Relaxed structures from a DFT study of these cases:
- a 2-atom Cu cluster on α-cristobalite SiO2(101) with 4.9 NH2 per nm²
- a single Cu adatom on α-cristobalite SiO2(101) with 4.9 NH2 per nm²
- a 3-atom Cu cluster on α-cristobalite SiO2(101) with 4.9 NH2 per nm²
- a 4-atom Cu cluster on α-cristobalite SiO2(101) with 4.9 NH2 per nm²
- a 5-atom Cu cluster on α-cristobalite SiO2(101) with 4.9 NH2 per nm²
- a 6-atom Cu cluster on α-cristobalite SiO2(101) with 4.9 NH2 per nm²

They can include metastable forms and reference structures, such as a clean host or a free molecule. Learned potentials proposed many of the starting structures, and made any amorphous part.

A clean slab (H24N8O56Si32), relaxed in r2SCAN+rVV10 with the first 40 atoms held:
120
Lattice="12.8567 0 0 -2.0524 12.6918 0 0 0 27.6" pbc="T T F"
H 7.08 2.814 2
H 3.353 5.987 2
H -0.375 9.16 2
H 8.755 12.333 2
H 1.73 0.184 2.474
H 10.859 3.357 2.474
H 7.132 6.53 2.474
H 3.405 9.703 2.474
O 5.86 1.102 3.332
O 2.133 4.275 3.332
O 11.262 7.448 3.332
O 7.535 10.621 3.332
Si 6.589 2.542 3.355
Si 2.862 5.715 3.355
Si -0.866 8.888 3.355
Si 8.264 12.061 3.355
Si 2.254 0.295 3.843
O 9.267 0.518 3.774
Si 11.383 3.467 3.843
O 5.539 3.691 3.774
Si 7.656 6.64 3.843
O 1.812 6.864 3.774
Si 3.929 9.813 3.843
O 10.941 10.037 3.774
O 0 2.816 3.898
O 9.129 5.989 3.898
O 5.402 9.162 3.898
O 1.675 12.335 3.898
Si 5.232 0.017 4.345
O 2.383 1.84 4.29
Si 1.505 3.19 4.345
O 11.512 5.013 4.29
Si 10.634 6.363 4.345
O 7.785 8.186 4.29
Si 6.907 9.536 4.345
O 4.058 11.359 4.29
O 7.806 2.578 4.414
O 4.078 5.75 4.414
O 0.351 8.923 4.414
O 9.481 12.096 4.414
Si 9.103 1.719 4.851
O 10.408 2.673 4.865
Si 5.376 4.892 4.851
O 6.681 5.846 4.865
Si 1.649 8.065 4.851
O 2.954 9.019 4.865
Si 10.778 11.238 4.851
O -0.774 12.192 4.865
O 5.266 0.653 5.824
O 1.539 3.826 5.824
O 10.669 6.999 5.824
O 6.941 10.172 5.824
O 8.899 1.155 6.352
O 5.171 4.328 6.352
O 1.444 7.501 6.352
O 10.573 10.674 6.352
Si 4.662 0.424 7.296
O 0.156 2.179 7.328
Si 0.934 3.597 7.296
O 9.285 5.352 7.328
Si 10.064 6.77 7.296
O 5.558 8.525 7.328
Si 6.336 9.943 7.296
O 1.83 11.698 7.328
O 3.64 1.626 7.637
O -0.088 4.799 7.637
O 9.042 7.972 7.637
O 5.315 11.145 7.637
Si 9.462 1.326 7.859
Si 5.735 4.499 7.859
Si 2.008 7.672 7.859
Si -1.72 10.845 7.859
O 10.936 0.683 7.983
O 7.208 3.856 7.983
O 3.481 7.029 7.983
O -0.246 10.202 7.983
O 9.571 2.879 8.3
O 5.844 6.052 8.3
O 2.117 9.225 8.3
O -1.61 12.398 8.3
O 5.858 0.446 8.382
Si 12.456 1.087 8.387
O 2.131 3.619 8.382
Si 8.729 4.26 8.387
O 11.26 6.792 8.382
Si 5.002 7.433 8.387
O 7.533 9.965 8.382
Si 1.274 10.606 8.387
Si 3.438 2.751 8.793
Si -0.29 5.924 8.793
Si 8.84 9.097 8.793
Si 5.112 12.27 8.793
O 8.47 0.538 8.87
O 4.743 3.711 8.87
O 1.015 6.884 8.87
O 10.145 10.057 8.87
N -0.186 1.748 9.948
N 8.944 4.921 9.948
N 5.216 8.094 9.948
N 1.489 11.267 9.948
H -0.372 2.74 10.07
H 8.757 5.913 10.07
H 5.03 9.086 10.07
H 1.302 12.259 10.07
N 3.185 2.005 10.306
N -0.543 5.178 10.306
N 8.587 8.351 10.306
N 4.859 11.524 10.306
H 2.21 1.908 10.571
H 11.339 5.081 10.571
H 7.612 8.254 10.571
H 3.885 11.427 10.571
H 12.305 1.23 10.734
H 8.578 4.404 10.734
H 4.851 7.577 10.734
H 1.123 10.749 10.734
H 3.753 2.287 11.089
H 0.026 5.46 11.089
H 9.156 8.633 11.089
H 5.428 11.806 11.089

A slab (CuH24N8O56Si32, net moment 1 μB), relaxed in r2SCAN+rVV10 with the first 40 atoms held:
121
Lattice="12.8567 0 0 -2.0524 12.6918 0 0 0 27.6" pbc="T T F"
H 7.08 2.814 2
H 3.353 5.987 2
H -0.375 9.16 2
H 8.755 12.333 2
H 1.73 0.184 2.474
H 10.859 3.357 2.474
H 7.132 6.53 2.474
H 3.405 9.703 2.474
O 5.86 1.102 3.332
O 2.133 4.275 3.332
O 11.262 7.448 3.332
O 7.535 10.621 3.332
Si 6.589 2.542 3.355
Si 2.862 5.715 3.355
Si -0.866 8.888 3.355
Si 8.264 12.061 3.355
Si 2.254 0.294 3.843
O 9.267 0.518 3.774
Si 11.383 3.467 3.843
O 5.539 3.691 3.774
Si 7.656 6.64 3.843
O 1.812 6.864 3.774
Si 3.929 9.813 3.843
O 10.941 10.037 3.774
O 0 2.816 3.898
O 9.129 5.989 3.898
O 5.402 9.162 3.898
O 1.675 12.335 3.898
Si 5.232 0.017 4.345
O 2.383 1.84 4.29
Si 1.505 3.19 4.345
O 11.512 5.013 4.29
Si 10.634 6.363 4.345
O 7.785 8.186 4.29
Si 6.907 9.536 4.345
O 4.058 11.359 4.29
O 7.806 2.578 4.414
O 4.078 5.75 4.414
O 0.351 8.923 4.414
O 9.48 12.096 4.414
Si 5.377 4.894 4.848
Si 10.776 11.238 4.85
Si 9.105 1.719 4.854
O 10.41 2.673 4.867
O 6.681 5.847 4.867
Si 1.649 8.064 4.851
O 2.952 9.022 4.866
O -0.773 12.191 4.868
O 5.233 0.648 5.837
O 1.542 3.836 5.817
O 10.684 6.996 5.827
O 6.945 10.169 5.827
O 5.177 4.313 6.342
O 1.45 7.483 6.344
O 10.555 10.67 6.346
O 8.921 1.149 6.356
Si 4.672 0.397 7.327
O 0.205 2.166 7.337
Si 0.936 3.608 7.287
O 9.317 5.34 7.327
Si 10.091 6.761 7.307
O 5.57 8.521 7.342
Si 6.355 9.934 7.306
O 1.841 11.673 7.36
O -0.096 4.791 7.634
O 9.065 7.96 7.647
O 5.338 11.139 7.653
O 3.638 1.572 7.753
Si 5.784 4.495 7.832
Si 2.038 7.63 7.845
Si -1.706 10.818 7.841
Si 9.498 1.32 7.86
O 7.247 3.833 7.938
O 3.513 6.986 7.942
O -0.234 10.16 7.912
O 10.976 0.678 7.987
O 9.61 2.87 8.303
O 2.16 3.668 8.347
O 5.896 6.045 8.267
O 2.158 9.188 8.282
O -1.565 12.371 8.292
O 5.884 0.433 8.395
Si 12.502 1.064 8.385
Si 8.758 4.248 8.383
O 11.278 6.781 8.405
Si 5.022 7.406 8.383
O 7.558 9.955 8.385
Si 1.276 10.538 8.367
Si 3.455 2.815 8.776
O 4.793 3.705 8.846
Si -0.272 5.908 8.812
Si 8.861 9.084 8.805
Si 5.147 12.266 8.808
O 8.507 0.53 8.871
O 1.045 6.854 8.856
O 10.172 10.042 8.871
N 8.934 4.904 9.944
N -0.098 1.706 9.951
N 5.207 8.028 9.958
N 1.419 11.125 9.975
H -0.305 2.693 10.091
H 8.738 5.893 10.073
H 4.993 9.009 10.109
H 0.836 11.921 10.2
N -0.492 5.163 10.318
N 8.606 8.354 10.319
N 4.893 11.548 10.33
N 3.09 2.301 10.407
H 2.152 1.886 10.451
H 7.641 8.252 10.609
H 3.934 11.473 10.641
H 12.41 1.177 10.739
H 8.587 4.377 10.732
H 11.422 5.091 10.675
H 4.858 7.47 10.726
H 1.306 10.427 10.699
H 3.764 1.671 10.831
H 0.206 5.256 11.043
H 9.215 8.569 11.092
H 5.522 11.745 11.091
Cu 2.94 3.965 11.515

A slab (CuH24N8O56Si32, net moment 1 μB), relaxed in r2SCAN+rVV10 with the first 40 atoms held:
121
Lattice="12.8567 0 0 -2.0524 12.6918 0 0 0 27.6" pbc="T T F"
H 7.08 2.814 2
H 3.353 5.987 2
H -0.375 9.16 2
H 8.755 12.333 2
H 1.73 0.184 2.474
H 10.859 3.357 2.474
H 7.132 6.53 2.474
H 3.405 9.703 2.474
O 5.86 1.102 3.332
O 2.133 4.275 3.332
O 11.262 7.448 3.332
O 7.535 10.621 3.332
Si 6.589 2.542 3.355
Si 2.862 5.715 3.355
Si -0.866 8.888 3.355
Si 8.264 12.061 3.355
Si 2.254 0.294 3.843
O 9.267 0.518 3.774
Si 11.383 3.467 3.843
O 5.539 3.691 3.774
Si 7.656 6.64 3.843
O 1.812 6.864 3.774
Si 3.929 9.813 3.843
O 10.941 10.037 3.774
O 0 2.816 3.898
O 9.129 5.989 3.898
O 5.402 9.162 3.898
O 1.675 12.335 3.898
Si 5.232 0.017 4.345
O 2.383 1.84 4.29
Si 1.505 3.19 4.345
O 11.512 5.013 4.29
Si 10.634 6.363 4.345
O 7.785 8.186 4.29
Si 6.907 9.536 4.345
O 4.058 11.359 4.29
O 7.806 2.578 4.414
O 4.078 5.75 4.414
O 0.351 8.923 4.414
O 9.48 12.096 4.414
Si 9.101 1.718 4.847
Si 1.651 8.067 4.849
O 10.408 2.671 4.868
Si 5.376 4.893 4.85
O 6.683 5.845 4.867
O 2.954 9.021 4.866
Si 10.778 11.238 4.853
O -0.774 12.193 4.867
O 5.269 0.657 5.822
O 1.533 3.807 5.84
O 10.685 6.996 5.829
O 6.932 10.171 5.826
O 8.873 1.142 6.338
O 5.171 4.324 6.347
O 1.456 7.489 6.343
O 10.578 10.667 6.353
Si 4.682 0.414 7.301
O 0.177 2.122 7.33
Si 0.954 3.54 7.319
O 9.326 5.3 7.282
Si 10.07 6.74 7.294
O 5.56 8.511 7.329
Si 6.341 9.928 7.306
O 1.85 11.687 7.322
O 9.025 7.914 7.646
O 3.654 1.606 7.657
O -0.077 4.722 7.713
O 5.319 11.119 7.675
Si 9.476 1.284 7.83
Si 2.024 7.664 7.848
O 10.946 0.626 7.889
O 7.223 3.856 7.949
Si 5.739 4.494 7.852
Si -1.702 10.804 7.859
O 3.491 7.007 7.987
O -0.221 10.175 7.96
O 9.626 2.847 8.252
Si 8.749 4.2 8.321
O 5.867 6.043 8.293
O 2.146 9.215 8.287
O -1.599 12.351 8.333
O 5.886 0.444 8.374
Si 12.445 1.026 8.368
O 2.136 3.567 8.42
O 11.253 6.763 8.402
Si 5.012 7.419 8.394
O 7.557 9.941 8.371
Si 1.296 10.592 8.378
Si 3.467 2.725 8.821
Si -0.286 5.906 8.796
O 1 6.89 8.837
Si 8.846 9.056 8.795
Si 5.13 12.265 8.817
O 8.501 0.518 8.862
O 4.757 3.704 8.857
O 10.171 9.99 8.858
N 12.553 1.677 9.948
N 1.501 11.244 9.939
N 8.895 4.801 9.958
N 5.243 8.064 9.953
H 12.04 2.539 10.101
H 8.604 5.776 10.073
H 5.058 9.05 10.112
H 1.315 12.233 10.081
N 3.261 2.008 10.349
H 9.871 4.756 10.265
N -0.6 5.187 10.324
N 8.599 8.315 10.311
N 4.894 11.55 10.346
H 7.623 8.205 10.568
H 3.917 11.419 10.587
H 12.343 1.04 10.704
H 2.319 1.955 10.712
H 0.143 4.59 10.669
H 1.19 10.709 10.736
H 4.956 7.517 10.752
H 3.941 2.192 11.07
H -0.853 5.827 11.066
H 9.139 8.642 11.097
H 5.388 11.968 11.121
Cu 7.818 3.671 11.193

A slab (CuH24N8O56Si32, net moment 1 μB), relaxed in r2SCAN+rVV10 with the first 40 atoms held:
121
Lattice="12.8567 0 0 -2.0524 12.6918 0 0 0 27.6" pbc="T T F"
H 7.08 2.814 2
H 3.353 5.987 2
H -0.375 9.16 2
H 8.755 12.333 2
H 1.73 0.184 2.474
H 10.859 3.357 2.474
H 7.132 6.53 2.474
H 3.405 9.703 2.474
O 5.86 1.102 3.332
O 2.133 4.275 3.332
O 11.262 7.448 3.332
O 7.535 10.621 3.332
Si 6.589 2.542 3.355
Si 2.862 5.715 3.355
Si -0.866 8.888 3.355
Si 8.264 12.061 3.355
Si 2.254 0.294 3.843
O 9.267 0.518 3.774
Si 11.383 3.467 3.843
O 5.539 3.691 3.774
Si 7.656 6.64 3.843
O 1.812 6.864 3.774
Si 3.929 9.813 3.843
O 10.941 10.037 3.774
O 0 2.816 3.898
O 9.129 5.989 3.898
O 5.402 9.162 3.898
O 1.675 12.335 3.898
Si 5.232 0.017 4.345
O 2.383 1.84 4.29
Si 1.505 3.19 4.345
O 11.512 5.013 4.29
Si 10.634 6.363 4.345
O 7.785 8.186 4.29
Si 6.907 9.536 4.345
O 4.058 11.359 4.29
O 7.806 2.578 4.414
O 4.078 5.75 4.414
O 0.351 8.923 4.414
O 9.48 12.096 4.414
Si 1.647 8.065 4.85
Si 10.781 11.243 4.843
Si 9.103 1.718 4.851
O 10.407 2.673 4.865
Si 5.375 4.89 4.851
O 6.678 5.848 4.865
O 2.956 9.015 4.867
O -0.773 12.195 4.864
O 5.272 0.656 5.823
O 1.546 3.835 5.82
O 10.643 6.98 5.839
O 6.962 10.15 5.838
O 8.904 1.131 6.343
O 5.172 4.308 6.343
O 1.417 7.507 6.348
O 10.59 10.672 6.338
Si 4.678 0.422 7.3
O 0.132 2.208 7.306
Si 0.942 3.608 7.293
Si 10.071 6.746 7.327
Si 6.359 9.948 7.315
O 1.862 11.687 7.325
O 9.273 5.347 7.388
O 5.591 8.526 7.373
O 3.644 1.61 7.648
O -0.066 4.819 7.64
O 5.337 11.15 7.632
O 9.067 7.957 7.714
Si 9.487 1.3 7.843
Si 5.743 4.476 7.848
Si 1.999 7.67 7.846
Si -1.678 10.886 7.828
O 3.472 7.012 7.916
O 10.959 0.648 7.956
O 7.218 3.84 7.962
O -0.223 10.21 7.968
O -1.547 12.441 8.242
O 9.611 2.857 8.258
O 5.845 6.043 8.254
O 2.134 9.217 8.298
O 5.88 0.447 8.379
Si 12.469 1.098 8.361
O 2.135 3.604 8.38
Si 8.734 4.211 8.414
O 11.276 6.79 8.402
Si 4.979 7.4 8.353
O 7.55 9.982 8.42
Si 1.298 10.605 8.388
Si 3.444 2.741 8.8
Si -0.272 5.923 8.813
Si 8.885 9.148 8.786
O 10.153 10.148 8.838
Si 5.13 12.27 8.796
O 8.497 0.526 8.867
O 4.747 3.702 8.858
O 1.031 6.887 8.881
N -0.188 1.744 9.926
N 1.51 11.261 9.946
N 8.938 4.745 10.023
N 5.069 8.025 9.973
H 4.947 9.039 10.048
H -0.388 2.731 10.065
H 1.33 12.252 10.08
N 3.204 2.008 10.319
N -0.532 5.184 10.322
N 4.875 11.508 10.298
H 8.316 5.494 10.36
N 8.698 8.442 10.366
H 2.233 1.909 10.594
H 11.358 5.114 10.619
H 4.449 7.58 10.642
H 9.405 7.738 10.564
H 3.905 11.432 10.584
H 12.339 1.208 10.716
H 8.904 4.007 10.716
H 1.174 10.736 10.741
Cu 6.908 7.492 10.757
H 3.774 2.314 11.092
H 0.086 5.38 11.093
H 8.74 9.113 11.13
H 5.474 11.727 11.078

A slab (CuH24N8O56Si32, net moment 1 μB), relaxed in r2SCAN+rVV10 with the first 40 atoms held:
121
Lattice="12.8567 0 0 -2.0524 12.6918 0 0 0 27.6" pbc="T T F"
H 7.08 2.814 2
H 3.353 5.987 2
H -0.375 9.16 2
H 8.755 12.333 2
H 1.73 0.184 2.474
H 10.859 3.357 2.474
H 7.132 6.53 2.474
H 3.405 9.703 2.474
O 5.86 1.102 3.332
O 2.133 4.275 3.332
O 11.262 7.448 3.332
O 7.535 10.621 3.332
Si 6.589 2.542 3.355
Si 2.862 5.715 3.355
Si -0.866 8.888 3.355
Si 8.264 12.061 3.355
Si 2.254 0.294 3.843
O 9.267 0.518 3.774
Si 11.383 3.467 3.843
O 5.539 3.691 3.774
Si 7.656 6.64 3.843
O 1.812 6.864 3.774
Si 3.929 9.813 3.843
O 10.941 10.037 3.774
O 0 2.816 3.898
O 9.129 5.989 3.898
O 5.402 9.162 3.898
O 1.675 12.335 3.898
Si 5.232 0.017 4.345
O 2.383 1.84 4.29
Si 1.505 3.19 4.345
O 11.512 5.013 4.29
Si 10.634 6.363 4.345
O 7.785 8.186 4.29
Si 6.907 9.536 4.345
O 4.058 11.359 4.29
O 7.806 2.578 4.414
O 4.078 5.75 4.414
O 0.351 8.923 4.414
O 9.48 12.096 4.414
Si 1.647 8.061 4.843
Si 9.105 1.721 4.85
O 10.409 2.674 4.864
Si 5.377 4.894 4.85
O 6.68 5.848 4.865
O 2.949 9.019 4.866
Si 10.78 11.239 4.854
O -0.772 12.193 4.865
O 5.243 0.637 5.839
O 1.532 3.845 5.814
O 10.672 7.006 5.821
O 6.935 10.17 5.829
O 8.908 1.153 6.347
O 1.427 7.44 6.317
O 5.183 4.327 6.352
O 10.607 10.676 6.36
Si 4.677 0.43 7.332
O 0.167 2.197 7.321
Si 0.924 3.623 7.285
O 9.295 5.375 7.34
Si 10.078 6.789 7.301
O 5.54 8.533 7.327
Si 6.34 9.939 7.308
O 1.867 11.694 7.408
O -0.102 4.814 7.64
O 9.063 7.997 7.638
O 3.646 1.627 7.686
O 5.339 11.146 7.686
Si 9.486 1.34 7.848
Si 5.773 4.509 7.849
Si 2.033 7.614 7.803
O 3.503 6.962 7.904
Si -1.714 10.866 7.877
O 10.96 0.695 7.966
O 7.237 3.853 7.968
O -0.239 10.218 8.054
O 2.176 9.188 8.152
O 9.611 2.896 8.271
O 2.148 3.677 8.344
O 5.893 6.063 8.282
O -1.587 12.419 8.297
O 5.885 0.484 8.403
Si 12.474 1.107 8.389
Si 8.755 4.266 8.389
O 11.281 6.824 8.38
Si 4.999 7.411 8.361
O 7.53 9.951 8.4
Si 1.307 10.53 8.371
Si 3.444 2.816 8.767
Si -0.281 5.943 8.8
Si 8.851 9.104 8.809
Si 5.133 12.295 8.815
O 8.489 0.566 8.856
O 4.763 3.741 8.864
O 1.043 6.883 8.853
O 10.141 10.085 8.876
N -0.151 1.772 9.939
N 5.137 8.051 9.938
N 8.963 4.904 9.955
N 1.51 11.017 10.049
H -0.429 2.736 10.102
H 8.764 5.89 10.099
H 4.753 8.978 10.091
N -0.523 5.212 10.316
N 8.615 8.36 10.321
N 4.793 11.563 10.323
N 3.114 2.152 10.354
H 2.461 10.812 10.37
Cu 3.433 0.222 10.544
H 2.116 2.235 10.573
H 11.364 5.103 10.593
H 7.653 8.271 10.624
H 8.638 4.363 10.743
H 4.881 7.451 10.711
H 0.885 10.524 10.687
H 12.513 1.205 10.752
H 5.58 11.151 10.809
H 4.274 12.142 10.984
H 3.646 2.571 11.112
H 0.054 5.489 11.095
H 9.226 8.592 11.088

A clean slab (H24N8O56Si32), relaxed in PBEsol with the first 40 atoms held:
120
Lattice="12.8567 0 0 -2.0524 12.6918 0 0 0 27.6" pbc="T T F"
H 7.08 2.814 2
H 3.353 5.987 2
H -0.375 9.16 2
H 8.755 12.333 2
H 1.73 0.184 2.474
H 10.859 3.357 2.474
H 7.132 6.53 2.474
H 3.405 9.703 2.474
O 5.86 1.102 3.332
O 2.133 4.275 3.332
O 11.262 7.448 3.332
O 7.535 10.621 3.332
Si 6.589 2.542 3.355
Si 2.862 5.715 3.355
Si -0.866 8.888 3.355
Si 8.264 12.061 3.355
Si 2.254 0.295 3.843
O 9.267 0.518 3.774
Si 11.383 3.467 3.843
O 5.539 3.691 3.774
Si 7.656 6.64 3.843
O 1.812 6.864 3.774
Si 3.929 9.813 3.843
O 10.941 10.037 3.774
O 0 2.816 3.898
O 9.129 5.989 3.898
O 5.402 9.162 3.898
O 1.675 12.335 3.898
Si 5.232 0.017 4.345
O 2.383 1.84 4.29
Si 1.505 3.19 4.345
O 11.512 5.013 4.29
Si 10.634 6.363 4.345
O 7.785 8.186 4.29
Si 6.907 9.536 4.345
O 4.058 11.359 4.29
O 7.806 2.578 4.414
O 4.078 5.75 4.414
O 0.351 8.923 4.414
O 9.481 12.096 4.414
Si 9.106 1.719 4.867
O 10.415 2.674 4.882
Si 5.379 4.892 4.867
O 6.688 5.847 4.882
Si 1.651 8.065 4.867
O 2.961 9.02 4.882
Si 10.781 11.238 4.867
O -0.767 12.193 4.882
O 5.265 0.65 5.833
O 1.538 3.823 5.833
O 10.667 6.996 5.833
O 6.94 10.169 5.833
O 8.901 1.173 6.385
O 5.174 4.346 6.385
O 1.446 7.519 6.385
O 10.576 10.692 6.385
Si 4.642 0.434 7.307
Si 0.915 3.607 7.307
Si 10.044 6.78 7.307
Si 6.317 9.953 7.307
O 0.124 2.189 7.354
O 9.254 5.362 7.354
O 5.526 8.535 7.354
O 1.799 11.708 7.354
O 3.62 1.652 7.62
O -0.108 4.825 7.62
O 9.022 7.998 7.62
O 5.294 11.171 7.62
Si 9.434 1.349 7.913
Si 5.707 4.522 7.913
Si 1.98 7.695 7.913
Si -1.747 10.868 7.913
O 10.909 0.703 8.077
O 7.182 3.876 8.077
O 3.454 7.049 8.077
O -0.273 10.222 8.077
O 5.832 0.469 8.409
O 9.546 2.902 8.374
O 2.105 3.642 8.409
O 5.819 6.075 8.374
O 11.234 6.815 8.409
O 2.091 9.248 8.374
O 7.507 9.988 8.409
O -1.636 12.421 8.374
Si 12.438 1.123 8.456
Si 8.71 4.296 8.456
Si 4.983 7.469 8.456
Si 1.256 10.642 8.456
Si 3.407 2.748 8.81
Si -0.32 5.921 8.81
Si 8.809 9.094 8.81
Si 5.082 12.267 8.81
O 8.434 0.549 8.922
O 4.707 3.722 8.922
O 0.98 6.895 8.922
O 10.109 10.068 8.922
N -0.159 1.812 10.006
N 8.971 4.985 10.006
N 5.243 8.158 10.006
N 1.516 11.331 10.006
H -0.339 2.824 10.105
H 8.79 5.997 10.105
H 5.063 9.17 10.105
H 1.336 12.343 10.105
N 3.119 1.943 10.298
N -0.608 5.116 10.298
N 8.521 8.289 10.298
N 4.794 11.462 10.298
H 2.111 1.864 10.5
H 11.24 5.037 10.5
H 7.513 8.21 10.5
H 3.786 11.383 10.5
H 12.308 1.313 10.805
H 8.581 4.486 10.805
H 4.853 7.659 10.805
H 1.126 10.832 10.805
H 3.631 2.268 11.116
H -0.096 5.441 11.116
H 9.033 8.614 11.116
H 5.306 11.786 11.116

A slab (CuH24N8O56Si32, net moment 1 μB), relaxed in PBEsol with the first 40 atoms held:
121
Lattice="12.8567 0 0 -2.0524 12.6918 0 0 0 27.6" pbc="T T F"
H 7.08 2.814 2
H 3.353 5.987 2
H -0.375 9.16 2
H 8.755 12.333 2
H 1.73 0.184 2.474
H 10.859 3.357 2.474
H 7.132 6.53 2.474
H 3.405 9.703 2.474
O 5.86 1.102 3.332
O 2.133 4.275 3.332
O 11.262 7.448 3.332
O 7.535 10.621 3.332
Si 6.589 2.542 3.355
Si 2.862 5.715 3.355
Si -0.866 8.888 3.355
Si 8.264 12.061 3.355
Si 2.254 0.294 3.843
O 9.267 0.518 3.774
Si 11.383 3.467 3.843
O 5.539 3.691 3.774
Si 7.656 6.64 3.843
O 1.812 6.864 3.774
Si 3.929 9.813 3.843
O 10.941 10.037 3.774
O 0 2.816 3.898
O 9.129 5.989 3.898
O 5.402 9.162 3.898
O 1.675 12.335 3.898
Si 5.232 0.017 4.345
O 2.383 1.84 4.29
Si 1.505 3.19 4.345
O 11.512 5.013 4.29
Si 10.634 6.363 4.345
O 7.785 8.186 4.29
Si 6.907 9.536 4.345
O 4.058 11.359 4.29
O 7.806 2.578 4.414
O 4.078 5.75 4.414
O 0.351 8.923 4.414
O 9.48 12.096 4.414
Si 9.105 1.717 4.867
O 10.413 2.675 4.881
Si 5.378 4.889 4.867
O 6.685 5.848 4.882
Si 1.649 8.064 4.866
O 2.963 9.015 4.883
Si 10.784 11.243 4.856
O -0.766 12.197 4.881
O 5.277 0.655 5.83
O 1.549 3.834 5.828
O 10.63 6.974 5.852
O 6.964 10.138 5.851
O 8.909 1.142 6.375
O 5.169 4.321 6.373
O 1.417 7.526 6.382
O 10.596 10.688 6.367
Si 4.67 0.429 7.309
O 0.093 2.229 7.326
Si 0.926 3.621 7.302
Si 10.055 6.758 7.349
Si 6.348 9.952 7.332
O 1.851 11.69 7.348
O 9.244 5.361 7.437
O 5.569 8.53 7.414
O 3.628 1.627 7.631
O -0.075 4.853 7.622
O 5.323 11.17 7.615
O 9.054 7.985 7.729
Si 9.465 1.313 7.896
Si 5.717 4.486 7.898
Si 1.976 7.69 7.9
Si -1.689 10.922 7.87
O 10.941 0.659 8.045
O 7.193 3.843 8.037
O 3.449 7.022 7.997
O -0.237 10.233 8.049
O 9.589 2.871 8.33
O 5.824 6.052 8.329
O -1.548 12.48 8.292
O 5.866 0.471 8.404
Si 12.456 1.137 8.422
O 2.111 3.618 8.406
O 11.26 6.815 8.432
Si 4.962 7.42 8.425
O 2.119 9.235 8.375
Si 8.712 4.233 8.487
O 7.531 10.007 8.455
Si 1.292 10.637 8.452
Si 3.416 2.729 8.816
Si -0.294 5.921 8.833
Si 8.874 9.17 8.818
Si 5.106 12.26 8.813
O 8.472 0.525 8.922
O 4.717 3.702 8.911
O 1.005 6.899 8.94
O 10.133 10.189 8.885
N -0.158 1.806 9.98
N 5.071 8.066 10.049
N 1.544 11.324 10.001
H -0.348 2.814 10.094
N 8.939 4.779 10.098
H 4.94 9.096 10.105
H 1.363 12.335 10.107
N 3.135 1.934 10.308
N -0.59 5.115 10.313
N 4.804 11.434 10.285
H 8.325 5.563 10.416
N 8.697 8.468 10.418
H 2.13 1.855 10.519
H 11.265 5.055 10.547
H 3.797 11.379 10.499
H 9.417 7.759 10.612
H 4.439 7.622 10.725
Cu 6.914 7.599 10.708
H 12.332 1.291 10.779
H 8.851 4.038 10.799
H 1.175 10.819 10.806
H 3.653 2.266 11.121
H -0.033 5.365 11.128
H 5.34 11.697 11.11
H 8.758 9.162 11.177

A clean slab (H24N8O56Si32), relaxed in rev-vdW-DF2 with the first 40 atoms held:
120
Lattice="12.8567 0 0 -2.0524 12.6918 0 0 0 27.6" pbc="T T F"
H 7.08 2.814 2
H 3.353 5.987 2
H -0.375 9.16 2
H 8.755 12.333 2
H 1.73 0.184 2.474
H 10.859 3.357 2.474
H 7.132 6.53 2.474
H 3.405 9.703 2.474
O 5.86 1.102 3.332
O 2.133 4.275 3.332
O 11.262 7.448 3.332
O 7.535 10.621 3.332
Si 6.589 2.542 3.355
Si 2.862 5.715 3.355
Si -0.866 8.888 3.355
Si 8.264 12.061 3.355
Si 2.254 0.295 3.843
O 9.267 0.518 3.774
Si 11.383 3.467 3.843
O 5.539 3.691 3.774
Si 7.656 6.64 3.843
O 1.812 6.864 3.774
Si 3.929 9.813 3.843
O 10.941 10.037 3.774
O 0 2.816 3.898
O 9.129 5.989 3.898
O 5.402 9.162 3.898
O 1.675 12.335 3.898
Si 5.232 0.017 4.345
O 2.383 1.84 4.29
Si 1.505 3.19 4.345
O 11.512 5.013 4.29
Si 10.634 6.363 4.345
O 7.785 8.186 4.29
Si 6.907 9.536 4.345
O 4.058 11.359 4.29
O 7.806 2.578 4.414
O 4.078 5.75 4.414
O 0.351 8.923 4.414
O 9.481 12.096 4.414
Si 9.104 1.716 4.871
O 10.416 2.674 4.892
Si 5.377 4.889 4.871
O 6.689 5.846 4.892
Si 1.65 8.062 4.871
O 2.962 9.02 4.892
Si 10.779 11.235 4.871
O -0.765 12.192 4.892
O 5.267 0.66 5.835
O 1.54 3.833 5.835
O 10.669 7.006 5.835
O 6.942 10.179 5.835
O 8.889 1.144 6.38
O 5.162 4.317 6.38
O 1.434 7.49 6.38
O 10.564 10.663 6.38
Si 4.652 0.429 7.314
Si 0.925 3.602 7.314
Si 10.055 6.774 7.314
Si 6.327 9.947 7.314
O 0.153 2.168 7.351
O 9.283 5.341 7.351
O 5.555 8.514 7.351
O 1.828 11.687 7.351
O 3.611 1.63 7.649
O -0.116 4.803 7.649
O 9.013 7.976 7.649
O 5.286 11.149 7.649
Si 9.467 1.309 7.895
Si 5.74 4.482 7.895
Si 2.012 7.655 7.895
Si -1.715 10.828 7.895
O 10.941 0.641 8.014
O 7.214 3.814 8.014
O 3.487 6.987 8.014
O -0.24 10.16 8.014
O 9.603 2.868 8.346
O 5.876 6.041 8.346
O 2.148 9.214 8.346
O -1.579 12.387 8.346
O 5.847 0.471 8.418
Si 12.463 1.075 8.428
O 2.12 3.644 8.418
Si 8.736 4.248 8.428
O 11.249 6.817 8.418
Si 5.009 7.421 8.428
O 7.522 9.99 8.418
Si 1.282 10.594 8.428
Si 3.42 2.747 8.83
Si -0.307 5.92 8.83
Si 8.822 9.093 8.83
Si 5.095 12.266 8.83
O 8.47 0.527 8.924
O 4.742 3.7 8.924
O 1.015 6.873 8.924
O 10.144 10.046 8.924
N -0.184 1.742 9.998
N 8.946 4.914 9.998
N 5.218 8.087 9.998
N 1.491 11.26 9.998
H -0.386 2.741 10.122
H 8.743 5.914 10.122
H 5.016 9.087 10.122
H 1.289 12.26 10.122
N 3.151 1.977 10.341
N -0.576 5.15 10.341
N 8.553 8.323 10.341
N 4.826 11.496 10.341
H 2.16 1.886 10.588
H 11.29 5.059 10.588
H 7.562 8.232 10.588
H 3.835 11.405 10.588
H 12.299 1.212 10.784
H 8.572 4.385 10.784
H 4.845 7.558 10.784
H 1.117 10.731 10.784
H 3.707 2.275 11.138
H -0.02 5.448 11.138
H 9.11 8.621 11.138
H 5.382 11.794 11.138
